Relaxed point defects in MgCuInTe3 (I-42d)

Each is one defect in a periodic cell, named by the atoms that it adds and removes. Nearby atoms may have rearranged, and its site needn't be the most stable one. Unless it was free, the lattice is the bulk crystal's, which may come from another functional.

One Te vacancy (Cu16In16Mg16Te47, charge +2), relaxed in r2SCAN+rVV10:
95
Lattice="0 12.5431 0 12.5431 6.2716 0 3.1358 -3.1358 -18.9027" pbc="T T T"
Te 4.64 1.443 -17.259
Te 10.866 1.471 -17.277
Te 14.193 4.748 -17.255
Te 7.927 4.832 -17.254
Te 4.553 7.677 -17.286
Te 7.982 11.09 -17.269
Te 14.211 11.055 -17.284
Te 10.871 7.736 -17.245
Cu 2.701 0.396 -16.054
In 6.672 8.958 -16.122
In 12.491 3.131 -15.708
In 6.235 3.185 -15.746
Cu 3.12 6.213 -15.719
Cu 9.389 6.291 -15.69
In 12.541 9.42 -15.746
Cu 9.487 12.512 -15.716
Te 8.08 1.589 -14.287
Te 4.486 4.706 -14.179
Te 10.745 4.701 -14.18
Te 10.806 10.976 -14.177
Te 14.264 14.054 -14.24
Te 8.084 7.816 -14.07
Te 14.268 7.884 -14.122
Cu 9.386 3.112 -12.671
Cu 3.115 3.194 -12.648
In 6.239 6.222 -12.604
In 12.489 6.271 -12.643
Cu 9.49 9.439 -12.636
In 12.54 12.526 -12.602
Cu 2.694 9.01 -12.312
In 6.691 0.457 -12.208
Te 4.55 1.734 -11.065
Te 7.93 4.571 -11.097
Te 14.198 4.657 -11.102
Te 10.867 7.935 -11.076
Te 4.638 7.973 -11.099
Te 7.996 10.863 -11.074
Te 14.213 10.888 -11.068
Te 10.872 14.217 -11.109
Mg 3.16 -0.03 -9.379
Mg 6.252 3.194 -9.357
Mg 3.143 6.306 -9.418
Mg 9.398 6.252 -9.422
Mg 6.267 9.44 -9.386
Mg 12.551 9.398 -9.419
Mg 9.486 12.543 -9.37
Mg 12.537 15.697 -9.438
Te 1.474 1.457 -7.785
Te 11.069 4.797 -7.781
Te 7.739 7.744 -7.795
Te 1.452 7.756 -7.792
Te 7.744 14.011 -7.802
Te 4.781 4.84 -7.743
Te 11.106 11.047 -7.745
Te 4.813 11.072 -7.735
In 3.124 3.128 -6.24
Cu 6.287 6.292 -6.223
Cu 12.542 6.264 -6.24
In 3.118 9.39 -6.231
In 9.402 9.393 -6.237
Cu 6.299 12.559 -6.225
Cu 12.561 12.551 -6.228
In 9.404 15.677 -6.246
Te 4.717 1.373 -4.731
Te 1.568 4.901 -4.722
Te 7.845 4.913 -4.725
Te 4.708 7.639 -4.717
Te 10.977 7.627 -4.728
Te 1.562 11.175 -4.724
Te 7.847 11.177 -4.721
Te 10.977 13.907 -4.735
In 6.269 3.152 -3.206
Cu 3.146 6.257 -3.228
Cu 9.41 6.275 -3.216
In 6.269 9.416 -3.198
In 12.521 9.416 -3.212
Cu 3.158 12.529 -3.244
Cu 9.425 12.537 -3.227
In 12.525 15.684 -3.208
Te 1.677 1.462 -1.711
Te 4.599 4.802 -1.657
Te 1.644 7.71 -1.703
Te 7.934 7.739 -1.673
Te 4.602 11.084 -1.654
Te 10.859 11.059 -1.66
Te 7.97 14.035 -1.701
Te 10.874 17.352 -1.661
Mg 0.017 0.025 -0.07
Mg 3.127 3.104 -0.067
Mg 3.12 9.354 -0.091
Mg 6.34 12.547 -0.074
Mg 0.005 6.24 -0.036
Mg 6.26 6.289 -0.028
Mg 9.397 9.388 -0.017
Mg 9.413 15.682 -0.027

One Te vacancy (Cu16In16Mg16Te47, charge -2), relaxed in r2SCAN+rVV10:
95
Lattice="0 12.5431 0 12.5431 6.2716 0 3.1358 -3.1358 -18.9027" pbc="T T T"
Mg 3.191 3.113 -18.883
Mg 9.428 3.106 -18.882
Mg 12.595 6.249 -18.882
Mg 6.275 6.256 -18.886
Mg 12.565 12.529 -18.899
Mg 6.391 -0.094 -18.835
Mg 9.361 9.454 -18.798
Te 7.967 4.786 -17.255
Te 4.662 7.711 -17.287
Te 10.916 7.721 -17.255
Te 14.229 11.047 -17.256
Te 10.897 1.436 -17.23
Te 4.717 1.477 -17.248
Te 14.268 4.748 -17.239
Te 7.861 10.971 -17.103
Cu 2.833 0.368 -15.996
Cu 3.231 6.229 -15.768
In 12.538 3.126 -15.687
Cu 9.418 6.285 -15.696
In 12.529 9.426 -15.702
Cu 9.337 12.568 -15.694
In 6.399 3.107 -15.615
In 5.688 9.716 -15.2
Te 8.024 7.887 -14.28
Te 4.556 4.705 -14.178
Te 10.765 4.694 -14.183
Te 10.747 10.978 -14.185
Te 14.333 14.038 -14.242
Te 7.987 1.48 -14.065
Te 14.33 7.91 -14.118
In 5.602 -0.304 -13.116
Cu 9.387 3.115 -12.68
In 6.398 6.295 -12.73
In 12.529 6.275 -12.673
Cu 9.354 9.388 -12.673
In 12.52 12.532 -12.655
Cu 3.214 3.187 -12.599
Cu 2.822 9.05 -12.359
Te 7.841 10.972 -11.271
Te 7.963 4.611 -11.09
Te 14.255 4.664 -11.108
Te 4.712 7.939 -11.11
Te 10.896 7.968 -11.124
Te 14.22 10.916 -11.103
Te 10.903 14.236 -11.106
Te 4.629 1.739 -11.032
Mg 9.341 12.496 -9.577
Mg 3.187 6.302 -9.473
Mg 9.436 6.291 -9.474
Mg 12.566 9.419 -9.461
Mg 6.396 9.495 -9.515
Mg 12.583 15.695 -9.471
Mg 3.2 0.095 -9.44
Mg 6.273 3.162 -9.446
Te 1.452 1.469 -7.767
Te 4.824 4.839 -7.763
Te 11.092 4.801 -7.793
Te 1.494 7.749 -7.795
Te 7.759 7.756 -7.801
Te 4.832 11.07 -7.804
Te 11.061 11.101 -7.835
Te 7.759 14.002 -7.814
In 3.154 3.136 -6.277
In 3.17 9.415 -6.264
In 9.434 9.419 -6.28
Cu 6.296 12.54 -6.25
Cu 12.545 12.537 -6.266
In 9.416 15.658 -6.282
Cu 6.299 6.299 -6.229
Cu 12.543 6.259 -6.218
Te 4.722 1.368 -4.732
Te 1.574 4.894 -4.742
Te 7.85 4.886 -4.734
Te 4.736 7.657 -4.707
Te 10.981 7.651 -4.719
Te 1.586 11.163 -4.714
Te 7.863 11.169 -4.721
Te 10.994 13.912 -4.726
In 6.292 3.122 -3.173
Cu 3.162 6.247 -3.234
Cu 9.399 6.277 -3.226
In 6.289 9.43 -3.151
In 12.574 9.399 -3.175
Cu 3.157 12.543 -3.204
Cu 9.426 12.544 -3.204
In 12.564 15.665 -3.168
Te 4.612 4.78 -1.656
Te 1.703 7.709 -1.679
Te 10.904 11.07 -1.65
Te 10.868 17.346 -1.68
Te 1.695 1.471 -1.646
Te 7.96 7.735 -1.643
Te 4.622 11.086 -1.634
Te 7.94 13.984 -1.637
Mg 0.072 12.447 -0.001

One Te vacancy (Cu16In16Mg16Te47, charge +1, atomic moments summing to 0.5 μB), relaxed in r2SCAN+rVV10:
95
Lattice="0 12.5431 0 12.5431 6.2716 0 3.1358 -3.1358 -18.9027" pbc="T T T"
Mg 6.262 6.327 -18.877
Mg 9.383 9.397 -18.889
Te 4.656 1.446 -17.272
Te 10.887 1.462 -17.271
Te 14.216 4.746 -17.266
Te 7.942 4.803 -17.272
Te 10.89 7.722 -17.256
Te 14.236 11.067 -17.274
Te 4.666 7.814 -17.169
Te 7.917 11.035 -17.202
Cu 2.741 0.379 -16.051
Cu 3.179 6.271 -15.769
In 12.536 9.431 -15.759
Cu 9.439 12.506 -15.755
In 12.504 3.142 -15.72
In 6.237 3.189 -15.744
Cu 9.397 6.274 -15.725
In 6.108 9.631 -15.439
Te 8.086 1.589 -14.284
Te 14.273 14.049 -14.253
Te 4.501 4.732 -14.184
Te 10.739 4.707 -14.184
Te 8.035 7.85 -14.214
Te 10.772 10.963 -14.19
Te 14.277 7.886 -14.142
Cu 9.395 3.112 -12.674
Cu 3.144 3.191 -12.669
In 6.329 6.262 -12.671
In 12.505 6.271 -12.654
Cu 9.447 9.342 -12.701
In 12.538 12.505 -12.639
In 6.586 0.261 -12.394
Cu 2.749 9.004 -12.347
Te 4.574 1.668 -11.132
Te 7.935 4.57 -11.105
Te 14.213 4.634 -11.122
Te 4.668 7.945 -11.121
Te 10.887 7.935 -11.084
Te 8.004 10.815 -11.109
Te 14.227 10.878 -11.086
Te 10.887 14.207 -11.123
Mg 12.552 15.681 -9.45
Mg 3.158 -0.029 -9.408
Mg 6.26 3.143 -9.42
Mg 3.163 6.294 -9.444
Mg 9.407 6.25 -9.443
Mg 6.274 9.422 -9.406
Mg 12.563 9.399 -9.43
Mg 9.456 12.541 -9.418
Te 1.484 1.459 -7.787
Te 4.798 4.802 -7.778
Te 11.078 4.79 -7.791
Te 1.469 7.738 -7.796
Te 7.744 7.732 -7.792
Te 4.814 11.066 -7.756
Te 11.093 11.054 -7.77
Te 7.742 13.999 -7.803
In 9.411 15.668 -6.255
In 3.135 3.133 -6.236
Cu 6.278 6.266 -6.236
Cu 12.548 6.258 -6.246
In 3.126 9.39 -6.238
In 9.408 9.394 -6.243
Cu 6.291 12.546 -6.226
Cu 12.551 12.542 -6.234
Te 4.712 1.364 -4.725
Te 1.564 4.903 -4.718
Te 7.845 4.894 -4.73
Te 4.71 7.631 -4.725
Te 10.986 7.628 -4.732
Te 1.565 11.168 -4.727
Te 7.847 11.168 -4.72
Te 10.977 13.904 -4.724
In 6.276 3.132 -3.189
Cu 3.129 6.28 -3.214
Cu 9.413 6.268 -3.227
In 6.267 9.408 -3.188
In 12.544 9.398 -3.194
Cu 3.132 12.544 -3.226
Cu 9.405 12.546 -3.211
In 12.542 15.673 -3.188
Te 1.672 1.464 -1.669
Te 4.593 4.798 -1.675
Te 7.944 7.734 -1.677
Te 1.693 7.765 -1.65
Te 4.598 11.079 -1.67
Te 10.877 11.069 -1.67
Te 7.929 13.997 -1.652
Te 10.878 17.35 -1.667
Mg 3.198 3.077 -0.02
Mg 0.027 6.256 -0.035
Mg 6.271 6.259 -0.034
Mg 9.422 9.388 -0.022
Mg 0.057 12.484 -0.011
Mg 9.423 15.666 -0.027

One Te vacancy (Cu16In16Mg16Te47, charge -1, atomic moments summing to 0.6 μB), relaxed in r2SCAN+rVV10:
95
Lattice="0 12.5431 0 12.5431 6.2716 0 3.1358 -3.1358 -18.9027" pbc="T T T"
Mg 6.355 -0.065 -18.869
Mg 3.181 3.128 -18.899
Mg 3.205 9.346 -18.873
Mg 6.24 6.352 -18.818
Mg 9.375 9.43 -18.84
Te 10.893 1.46 -17.254
Te 7.936 4.801 -17.263
Te 14.241 11.077 -17.259
Te 4.684 1.47 -17.247
Te 14.223 4.762 -17.243
Te 10.901 7.731 -17.248
Te 7.907 11.025 -17.155
Te 4.685 7.856 -17.128
Cu 2.771 0.39 -16.019
Cu 3.217 6.264 -15.753
In 12.509 3.137 -15.692
Cu 9.394 6.281 -15.716
In 12.53 9.446 -15.723
Cu 9.38 12.577 -15.701
In 6.35 3.125 -15.648
In 5.988 9.803 -15.225
Te 4.532 4.707 -14.178
Te 10.733 4.696 -14.182
Te 8.031 7.878 -14.235
Te 10.75 10.98 -14.182
Te 14.292 14.045 -14.235
Te 8.015 1.514 -14.117
Te 14.289 7.908 -14.123
In 5.945 12.142 -13.122
In 6.351 6.282 -12.702
In 12.501 6.269 -12.664
Cu 9.383 9.386 -12.662
Cu 9.38 3.122 -12.647
Cu 3.212 3.151 -12.608
In 12.528 12.509 -12.629
Cu 2.766 9.029 -12.336
Te 4.673 1.567 -11.216
Te 7.897 10.93 -11.211
Te 7.936 4.602 -11.086
Te 14.216 4.65 -11.106
Te 4.681 7.943 -11.109
Te 10.889 7.952 -11.1
Te 14.237 10.878 -11.094
Te 10.896 14.222 -11.107
Mg 3.204 0.063 -9.475
Mg 6.241 3.056 -9.529
Mg 3.181 6.281 -9.454
Mg 9.418 6.274 -9.453
Mg 6.36 9.469 -9.486
Mg 9.367 12.517 -9.522
Mg 12.568 15.677 -9.452
Mg 12.564 9.407 -9.442
Te 1.489 1.465 -7.786
Te 4.843 4.771 -7.815
Te 11.09 4.798 -7.789
Te 1.488 7.734 -7.789
Te 7.746 7.745 -7.791
Te 4.822 11.072 -7.803
Te 11.066 11.087 -7.814
Te 7.745 14.001 -7.809
In 3.155 3.145 -6.261
In 3.161 9.409 -6.264
In 9.421 9.411 -6.266
Cu 12.536 12.538 -6.25
In 9.408 15.665 -6.277
Cu 6.286 6.255 -6.249
Cu 12.563 6.263 -6.238
Cu 6.288 12.537 -6.244
Te 4.721 1.371 -4.725
Te 1.573 4.909 -4.726
Te 7.858 4.894 -4.724
Te 4.724 7.635 -4.727
Te 10.995 7.645 -4.731
Te 1.586 11.165 -4.721
Te 7.851 11.17 -4.717
Te 10.983 13.915 -4.723
In 6.288 3.132 -3.175
Cu 3.14 6.283 -3.21
Cu 9.427 6.274 -3.221
In 6.274 9.41 -3.17
In 12.567 9.399 -3.181
Cu 3.155 12.543 -3.209
Cu 9.415 12.547 -3.203
In 12.559 15.673 -3.178
Te 4.601 4.797 -1.661
Te 7.96 7.736 -1.659
Te 10.901 11.078 -1.656
Te 10.895 17.356 -1.658
Te 1.689 1.464 -1.649
Te 1.708 7.77 -1.633
Te 4.611 11.079 -1.642
Te 7.942 13.997 -1.638
Mg 6.278 6.264 0.001
Mg 9.435 9.403 0.002
Mg 9.431 15.68 -0.007

One Mg vacancy (Cu16In16Mg15Te48, charge -2), loosely relaxed in r2SCAN+rVV10:
95
Lattice="0 12.5431 0 12.5431 6.2716 0 3.1358 -3.1358 -18.9027" pbc="T T T"
Mg 6.271 -0.001 -18.891
Mg 9.349 3.23 -18.833
Mg 3.199 9.314 -18.833
Te 7.792 4.941 -17.384
Te 4.752 7.604 -17.381
Te 10.86 1.476 -17.262
Te 14.226 4.793 -17.263
Te 10.852 7.729 -17.263
Te 14.234 11.083 -17.264
Te 4.615 1.491 -17.243
Te 7.931 11.054 -17.245
In 6.354 3.215 -15.816
Cu 9.332 6.207 -15.778
Cu 3.211 6.336 -15.78
In 6.19 9.329 -15.819
In 12.542 9.408 -15.781
Cu 3.147 0.003 -15.713
In 12.544 3.134 -15.738
Cu 9.395 12.541 -15.711
Te 8.029 1.581 -14.203
Te 4.516 4.699 -14.221
Te 10.755 4.707 -14.222
Te 8.026 7.845 -14.221
Te 14.3 7.844 -14.203
Te 4.514 10.962 -14.206
Te 10.784 10.973 -14.201
Te 14.336 14.108 -14.222
In 6.27 0.001 -12.685
Cu 3.145 3.145 -12.699
Cu 9.405 3.142 -12.688
In 6.269 6.273 -12.692
In 12.531 6.262 -12.681
Cu 3.133 9.411 -12.686
Cu 9.392 9.404 -12.698
In 12.557 12.554 -12.68
Te 4.604 1.667 -11.123
Te 7.933 4.608 -11.117
Te 14.204 4.605 -11.117
Te 4.608 7.939 -11.12
Te 10.874 7.942 -11.125
Te 7.936 10.878 -11.121
Te 14.212 10.876 -11.121
Te 10.882 14.216 -11.123
Mg 6.27 3.136 -9.455
Mg 3.142 6.271 -9.452
Mg 9.409 6.271 -9.455
Mg 6.273 9.406 -9.453
Mg 12.547 9.403 -9.455
Mg 9.411 12.543 -9.454
Mg 3.139 0.001 -9.45
Mg 12.546 15.676 -9.445
Te 1.476 1.476 -7.779
Te 4.796 4.789 -7.78
Te 11.074 4.798 -7.783
Te 1.475 7.74 -7.785
Te 7.743 7.741 -7.785
Te 4.8 11.066 -7.786
Te 11.076 11.067 -7.786
Te 7.743 14.015 -7.787
In 3.135 3.135 -6.197
Cu 6.258 6.276 -6.224
Cu 12.559 6.257 -6.22
In 3.136 9.405 -6.211
In 9.401 9.411 -6.222
Cu 6.268 12.545 -6.224
Cu 12.552 12.532 -6.22
In 9.416 15.672 -6.221
Te 4.704 1.351 -4.681
Te 1.572 4.919 -4.673
Te 7.83 4.9 -4.71
Te 4.711 7.648 -4.692
Te 10.99 7.644 -4.711
Te 1.565 11.161 -4.688
Te 7.826 11.168 -4.702
Te 10.995 13.917 -4.702
Cu 9.41 6.273 -3.199
Cu 9.41 12.544 -3.205
In 6.258 3.144 -3.139
Cu 3.073 6.358 -3.13
In 12.555 9.401 -3.137
In 6.189 9.487 -3.087
Cu 3.207 12.458 -3.135
In 12.625 15.601 -3.086
Te 7.923 7.742 -1.667
Te 10.895 17.344 -1.663
Te 1.679 1.441 -1.643
Te 4.596 4.829 -1.636
Te 10.888 11.092 -1.634
Te 7.93 13.995 -1.638
Te 1.812 7.893 -1.513
Te 4.462 10.922 -1.516
Mg 0.098 6.333 -0.07
Mg 6.177 12.479 -0.073
Mg 9.4 9.397 -0.009
Mg 9.418 15.688 -0.009

One In vacancy (Cu16In15Mg16Te48, charge -3), relaxed in r2SCAN+rVV10:
95
Lattice="0 12.5431 0 12.5431 6.2716 0 3.1358 -3.1358 -18.9027" pbc="T T T"
Te 4.605 1.473 -17.254
Te 7.939 4.803 -17.261
Te 4.609 7.737 -17.259
Te 10.875 7.742 -17.256
Te 7.937 11.066 -17.257
Te 10.878 1.461 -17.248
Te 14.214 4.803 -17.247
Te 14.212 11.071 -17.248
Cu 3.146 -0.002 -15.69
In 6.275 3.142 -15.718
In 12.548 3.13 -15.712
Cu 3.135 6.28 -15.694
Cu 9.407 6.27 -15.699
In 6.266 9.405 -15.714
In 12.543 9.402 -15.713
Cu 9.401 12.537 -15.696
Te 8.033 1.564 -14.17
Te 4.517 4.716 -14.172
Te 10.792 4.715 -14.172
Te 8.026 7.83 -14.169
Te 14.302 7.831 -14.169
Te 4.51 10.974 -14.161
Te 10.784 10.981 -14.169
Te 14.311 14.114 -14.161
Cu 3.134 3.144 -12.667
Cu 9.415 3.141 -12.66
Cu 9.399 9.411 -12.658
In 12.569 6.245 -12.573
In 6.246 6.3 -12.572
Cu 3.139 9.41 -12.614
In 6.274 12.541 -12.592
In 12.542 12.548 -12.593
Te 4.584 1.666 -11.1
Te 7.943 4.602 -11.098
Te 10.874 7.944 -11.101
Te 7.932 10.856 -11.081
Te 14.229 10.884 -11.096
Te 10.889 14.241 -11.085
Te 14.221 4.597 -11.048
Te 4.597 7.95 -11.043
Mg 6.268 3.12 -9.425
Mg 9.412 6.272 -9.402
Mg 12.553 9.42 -9.424
Mg 9.414 12.546 -9.429
Mg 3.256 -0.071 -9.324
Mg 3.02 6.35 -9.321
Mg 6.177 9.534 -9.312
Mg 12.647 15.553 -9.312
Te 1.47 1.47 -7.804
Te 4.804 4.8 -7.808
Te 11.106 4.8 -7.8
Te 7.715 7.744 -7.801
Te 11.079 11.08 -7.776
Te 7.745 14.01 -7.776
Te 1.626 7.875 -7.622
Te 4.651 10.946 -7.628
In 3.134 3.141 -6.262
In 9.378 9.408 -6.254
Cu 6.22 12.475 -6.321
Cu 12.592 12.62 -6.321
Cu 12.625 6.214 -6.172
Cu 6.19 6.327 -6.179
In 9.442 15.681 -6.249
Te 4.54 7.788 -4.923
Te 1.74 11.027 -4.919
Te 7.828 4.922 -4.756
Te 10.988 7.628 -4.757
Te 4.701 1.351 -4.743
Te 1.569 4.932 -4.737
Te 7.809 11.167 -4.721
Te 11.007 13.924 -4.715
Cu 3.229 6.338 -3.31
In 6.163 9.282 -3.338
Cu 3.055 12.481 -3.31
In 12.659 15.806 -3.336
In 6.25 3.148 -3.246
Cu 9.407 6.276 -3.231
In 12.567 9.401 -3.244
Cu 9.404 12.546 -3.244
Te 1.682 1.455 -1.68
Te 4.596 4.816 -1.678
Te 1.67 7.751 -1.706
Te 7.934 7.761 -1.679
Te 4.609 11.06 -1.709
Te 10.885 11.068 -1.675
Te 7.931 14.025 -1.675
Te 10.883 17.329 -1.681
Mg 0.022 6.295 -0.055
Mg 3.139 9.408 -0.068
Mg 6.253 12.521 -0.06
Mg 3.137 3.137 -0.039
Mg 6.287 6.272 -0.045
Mg 12.536 6.267 -0.045
Mg 9.407 9.402 -0.036
Mg 9.418 15.682 -0.037

One In vacancy (Cu16In15Mg16Te48, charge -2, atomic moments summing to 0.7 μB), relaxed in r2SCAN+rVV10:
95
Lattice="0 12.5431 0 12.5431 6.2716 0 3.1358 -3.1358 -18.9027" pbc="T T T"
Te 4.607 1.468 -17.253
Te 10.88 1.464 -17.255
Te 7.94 4.804 -17.259
Te 14.212 4.804 -17.256
Te 4.608 7.736 -17.259
Te 10.874 7.742 -17.253
Te 7.937 11.072 -17.259
Te 14.212 11.072 -17.245
Cu 3.141 -0.003 -15.69
In 6.275 3.141 -15.711
In 12.55 3.131 -15.709
Cu 3.137 6.28 -15.69
Cu 9.406 6.27 -15.694
In 6.264 9.409 -15.712
In 12.543 9.402 -15.705
Cu 9.404 12.542 -15.699
Te 8.039 1.565 -14.169
Te 4.515 4.715 -14.169
Te 10.792 4.713 -14.172
Te 8.025 7.832 -14.171
Te 14.305 7.831 -14.166
Te 4.507 10.975 -14.161
Te 10.777 10.983 -14.17
Te 14.313 14.114 -14.16
Cu 3.136 3.142 -12.661
Cu 9.422 3.138 -12.658
Cu 9.395 9.413 -12.659
In 6.274 0.002 -12.6
In 12.571 6.243 -12.578
In 6.244 6.303 -12.578
Cu 3.139 9.411 -12.615
In 12.542 12.545 -12.601
Te 4.581 1.66 -11.096
Te 7.941 4.6 -11.104
Te 10.876 7.947 -11.105
Te 7.927 10.858 -11.082
Te 14.234 10.889 -11.093
Te 10.896 14.238 -11.082
Te 14.222 4.595 -11.046
Te 4.597 7.954 -11.042
Mg 6.262 3.126 -9.44
Mg 9.413 6.271 -9.426
Mg 12.559 9.415 -9.438
Mg 9.413 12.546 -9.441
Mg 3.272 -0.093 -9.33
Mg 3.004 6.373 -9.331
Mg 6.168 9.546 -9.324
Mg 12.657 15.542 -9.323
Te 1.485 1.462 -7.809
Te 4.79 4.812 -7.812
Te 11.105 4.793 -7.805
Te 7.72 7.752 -7.81
Te 11.09 11.082 -7.78
Te 7.732 14.005 -7.782
Te 1.633 7.895 -7.587
Te 4.644 10.923 -7.591
In 3.134 3.14 -6.269
In 9.399 9.402 -6.274
Cu 6.223 12.463 -6.322
Cu 12.59 12.63 -6.322
In 9.422 15.683 -6.275
Cu 12.622 6.213 -6.205
Cu 6.203 6.327 -6.212
Te 4.555 7.76 -4.888
Te 1.729 11.048 -4.887
Te 7.818 4.933 -4.751
Te 4.707 1.349 -4.747
Te 1.559 4.927 -4.745
Te 11.006 7.614 -4.75
Te 7.828 11.16 -4.732
Te 10.986 13.927 -4.727
Cu 3.197 6.341 -3.292
In 6.179 9.314 -3.321
Cu 3.072 12.481 -3.292
In 12.64 15.775 -3.321
In 6.248 3.142 -3.238
Cu 9.409 6.276 -3.231
In 12.568 9.403 -3.232
Cu 9.403 12.546 -3.241
Te 1.686 1.449 -1.687
Te 4.59 4.825 -1.69
Te 1.659 7.752 -1.693
Te 7.936 7.76 -1.694
Te 4.613 11.064 -1.7
Te 10.882 11.067 -1.682
Te 7.934 14.026 -1.681
Te 10.882 17.329 -1.695
Mg 3.14 9.408 -0.05
Mg 3.137 3.139 -0.034
Mg 0.012 6.284 -0.037
Mg 6.285 6.276 -0.038
Mg 12.537 6.264 -0.038
Mg 9.403 9.407 -0.029
Mg 6.261 12.53 -0.044
Mg 9.421 15.678 -0.029

One interstitial Te atom (Cu16In16Mg16Te49, charge -2), loosely relaxed in r2SCAN+rVV10:
97
Lattice="0 12.5431 0 12.5431 6.2716 0 3.1358 -3.1358 -18.9027" pbc="T T T"
Mg 9.307 3.247 -18.895
Mg 6.007 6.25 -18.857
Mg 12.446 6.286 -18.881
Mg 9.425 9.312 -18.87
Mg 15.626 15.646 -18.87
Mg 12.592 12.462 -18.596
Te 15.183 11.617 -17.967
Te 8.108 11.166 -17.26
Te 4.696 1.285 -17.198
Te 10.801 1.631 -17.249
Te 7.773 4.848 -17.231
Te 14.2 4.837 -17.236
Te 10.736 7.629 -17.201
Te 4.722 7.992 -17.091
In 13.55 8.573 -16.887
Te 12.97 11.208 -15.958
In 6.15 3.157 -15.711
In 12.521 3.208 -15.696
In 6.454 9.592 -15.66
Cu 3.159 -0.081 -15.585
Cu 9.293 6.208 -15.641
Cu 3.087 6.408 -15.622
Cu 9.376 12.73 -15.618
Te 4.405 4.748 -14.167
Te 7.958 1.686 -14.132
Te 10.738 4.721 -14.131
Te 8.046 7.847 -14.118
Te 14.33 7.795 -14.128
Te 4.587 10.974 -14.084
Te 10.613 11.063 -14.122
Te 14.292 14.263 -14.079
In 6.206 6.307 -12.661
In 12.556 6.302 -12.667
In 12.431 12.602 -12.68
In 6.262 0.077 -12.584
Cu 3.095 3.153 -12.639
Cu 9.374 3.182 -12.599
Cu 9.382 9.41 -12.587
Cu 3.154 9.485 -12.561
Te 4.591 1.735 -11.05
Te 7.893 4.671 -11.086
Te 10.906 7.963 -11.075
Te 7.917 10.91 -11.059
Te 14.141 10.926 -11.136
Te 14.18 4.638 -11.041
Te 4.583 7.949 -11.045
Te 10.84 14.275 -11.037
Mg 3.092 6.252 -9.452
Mg 9.415 6.305 -9.458
Mg 3.131 0.03 -9.438
Mg 6.291 3.161 -9.422
Mg 6.252 9.432 -9.42
Mg 12.557 9.438 -9.43
Mg 9.408 12.564 -9.422
Mg 12.546 15.684 -9.414
Te 1.462 1.471 -7.765
Te 4.781 4.8 -7.784
Te 11.041 4.793 -7.79
Te 1.455 7.733 -7.763
Te 7.745 7.76 -7.791
Te 4.769 11.086 -7.763
Te 11.054 11.074 -7.761
Te 7.719 14.01 -7.76
Cu 12.537 6.233 -6.253
Cu 6.296 6.251 -6.272
In 3.163 3.103 -6.234
In 3.104 9.412 -6.226
In 9.382 9.417 -6.216
Cu 6.24 12.546 -6.21
Cu 12.522 12.541 -6.213
In 9.406 15.662 -6.234
Te 1.57 4.862 -4.753
Te 10.951 7.598 -4.765
Te 4.754 7.66 -4.775
Te 4.712 1.36 -4.653
Te 7.814 4.869 -4.725
Te 1.516 11.143 -4.688
Te 7.795 11.177 -4.69
Te 10.966 13.913 -4.696
Cu 3.218 6.222 -3.335
Cu 9.383 6.265 -3.239
In 12.537 9.346 -3.246
Cu 3.103 12.513 -3.189
Cu 9.381 12.553 -3.196
In 6.333 3.098 -3.098
In 6.214 9.427 -3.125
In 12.495 15.662 -3.071
Te 1.725 7.601 -1.785
Te 10.849 10.965 -1.768
Te 4.605 4.798 -1.676
Te 7.909 7.725 -1.689
Te 1.631 1.443 -1.647
Te 4.502 11.035 -1.595
Te 10.756 17.366 -1.639
Te 8.005 13.996 -1.543
Mg 3.209 3.061 -0.023
Mg 0.028 5.983 -0.02
